Relaxed structures: P6/mmm AlB2(10-11) on F-43m InP(110)

4 cells of AlB2(10-11) on 2 of InP(110), with [1-210] along [001]; the film is strained by −0.1% and −1.5% in the plane and +0.5% along its normal. The learned potential PET-MAD placed the film on the substrate, for up to three pairs of terminations. DFT then relaxed up to 6 Å on each side of the interface, with the rest of the substrate held and the rest of the film rigid, and the same atoms of each slab alone.

The interface (24 Al, 48 B, 22 In and 22 P atoms), relaxed in r2SCAN+rVV10:
116
Lattice="0 5.886 0 -8.3241 0 0 0 0 48" pbc="T T F"
P -6.245 4.235 7.197
P -2.083 4.235 7.197
In -4.165 5.468 7.858
In -0.003 5.468 7.858
In -6.24 2.93 9.418
In -2.079 2.93 9.418
P -8.322 1.466 9.518
P -4.16 1.466 9.518
P -6.242 4.383 11.551
P -2.08 4.383 11.551
In -8.322 5.865 11.611
In -4.16 5.865 11.611
P -4.162 1.472 13.658
P 0 1.472 13.658
In -6.243 2.943 13.658
In -2.081 2.943 13.658
In -4.162 0 15.738
In 0 0 15.738
P -6.243 4.415 15.738
P -2.081 4.415 15.738
P -4.162 1.472 17.82
P 0 1.472 17.82
In -6.243 2.943 17.82
In -2.081 2.943 17.82
In -4.162 0 19.901
In 0 0 19.901
P -6.243 4.415 19.901
P -2.081 4.415 19.901
P -4.162 1.472 21.982
P 0 1.472 21.982
In -6.243 2.943 21.982
In -2.081 2.943 21.982
P -6.286 4.462 24.042
In -4.162 5.858 24.036
In -0.052 0.051 24.09
P -2.083 4.381 24.082
P -4.051 1.562 26.019
In -6.206 2.95 26.056
P -8.187 1.339 26.279
In -1.79 3.045 26.302
In -0.782 5.29 27.92
In -5.172 0.57 28.044
P -6.427 4.136 28.511
P -2.389 2.527 28.844
B -1.04 2.574 30.227
B -5.316 4.033 30.192
B -5.42 1.089 30.257
B -1.187 5.507 30.264
Al -7.128 2.521 30.407
Al -3.009 4.126 30.4
Al -3.003 1.002 30.488
Al -7.189 5.548 30.52
B -0.6 1.097 30.913
B -4.842 2.567 30.876
B -0.606 4.043 30.93
B -4.824 5.497 30.889
B -3.716 2.571 32.202
B -7.881 1.092 32.297
B -7.85 4.046 32.269
B -3.746 5.506 32.263
Al -1.336 2.573 32.517
Al -5.537 4.029 32.525
Al -5.523 1.102 32.56
Al -1.335 5.509 32.557
B -3.171 1.097 32.906
B -7.303 2.571 32.926
B -3.154 4.039 32.893
B -7.304 5.511 32.947
B -2.076 1.1 34.237
B -2.066 4.041 34.237
B -6.224 2.571 34.258
B -6.219 5.512 34.26
Al -8.027 1.103 34.584
Al -3.861 2.573 34.569
Al -8.025 4.038 34.581
Al -3.87 5.51 34.578
B -5.655 1.099 34.897
B -1.493 2.57 34.897
B -5.655 4.042 34.897
B -1.493 5.513 34.897
B -4.585 1.097 36.254
B -0.423 2.569 36.254
B -4.585 4.041 36.254
B -0.423 5.512 36.254
Al -2.235 1.099 36.594
Al -6.397 2.57 36.594
Al -2.235 4.042 36.594
Al -6.397 5.513 36.594
B -8.206 1.098 36.938
B -4.043 2.57 36.938
B -8.206 4.041 36.938
B -4.043 5.513 36.938
B -7.107 1.096 38.282
B -2.945 2.568 38.282
B -7.107 4.039 38.282
B -2.945 5.511 38.282
Al -4.777 1.098 38.596
Al -0.615 2.57 38.596
Al -4.777 4.041 38.596
Al -0.615 5.513 38.596
B -2.391 1.098 38.93
B -6.553 2.569 38.93
B -2.391 4.041 38.93
B -6.553 5.512 38.93
B -1.309 1.098 40.308
B -5.471 2.57 40.308
B -1.309 4.041 40.308
B -5.471 5.513 40.308
Al -7.355 1.109 40.691
Al -3.193 2.581 40.691
Al -7.355 4.053 40.691
Al -3.193 5.524 40.691
B -4.862 1.101 40.828
B -0.7 2.572 40.828
B -4.862 4.044 40.828
B -0.7 5.515 40.828

The strained slab of P6/mmm AlB2(10-11) alone (24 Al and 48 B atoms), relaxed in r2SCAN+rVV10:
72
Lattice="0 5.886 0 -8.3241 0 0 0 0 24" pbc="T T F"
B -5.49 1.099 6.752
Al -2.986 1.101 6.796
Al -7.147 2.572 6.796
B -1.328 2.571 6.752
B -5.49 4.043 6.752
Al -2.986 4.044 6.796
Al -7.147 5.515 6.796
B -1.328 5.514 6.752
B -0.709 1.099 7.301
B -4.871 2.571 7.301
B -0.709 4.042 7.301
B -4.871 5.514 7.301
B -7.9 1.099 8.641
B -3.739 2.57 8.641
B -7.9 4.042 8.641
B -3.739 5.513 8.641
Al -5.541 1.099 8.978
Al -1.379 2.571 8.978
Al -5.541 4.042 8.978
Al -1.379 5.514 8.978
B -3.204 1.099 9.332
B -7.367 2.57 9.332
B -3.204 4.042 9.332
B -7.367 5.513 9.332
B -2.1 1.099 10.654
B -6.263 2.571 10.654
B -2.1 4.042 10.654
B -6.263 5.514 10.654
Al -8.065 1.099 10.976
Al -3.903 2.571 10.976
Al -8.065 4.042 10.976
Al -3.903 5.514 10.976
B -5.694 1.099 11.318
B -1.532 2.571 11.318
B -5.694 4.042 11.318
B -1.532 5.514 11.318
B -4.624 1.098 12.675
B -0.462 2.57 12.675
B -4.624 4.041 12.675
B -0.462 5.513 12.675
Al -2.274 1.099 13.015
Al -6.436 2.571 13.015
Al -2.274 4.042 13.015
Al -6.436 5.514 13.015
B -8.245 1.098 13.359
B -4.082 2.57 13.359
B -8.245 4.041 13.359
B -4.082 5.513 13.359
B -7.146 1.097 14.703
B -2.984 2.568 14.703
B -7.146 4.04 14.703
B -2.984 5.511 14.703
Al -4.816 1.099 15.017
Al -0.654 2.57 15.017
Al -4.816 4.042 15.017
Al -0.654 5.513 15.017
B -2.43 1.098 15.351
B -6.592 2.57 15.351
B -2.43 4.041 15.351
B -6.592 5.513 15.351
B -1.348 1.099 16.729
B -5.51 2.57 16.729
B -1.348 4.042 16.729
B -5.51 5.513 16.729
Al -7.394 1.11 17.111
Al -3.232 2.581 17.111
Al -7.394 4.053 17.111
Al -3.232 5.524 17.111
B -4.901 1.101 17.249
B -0.739 2.572 17.249
B -4.901 4.044 17.249
B -0.739 5.516 17.249
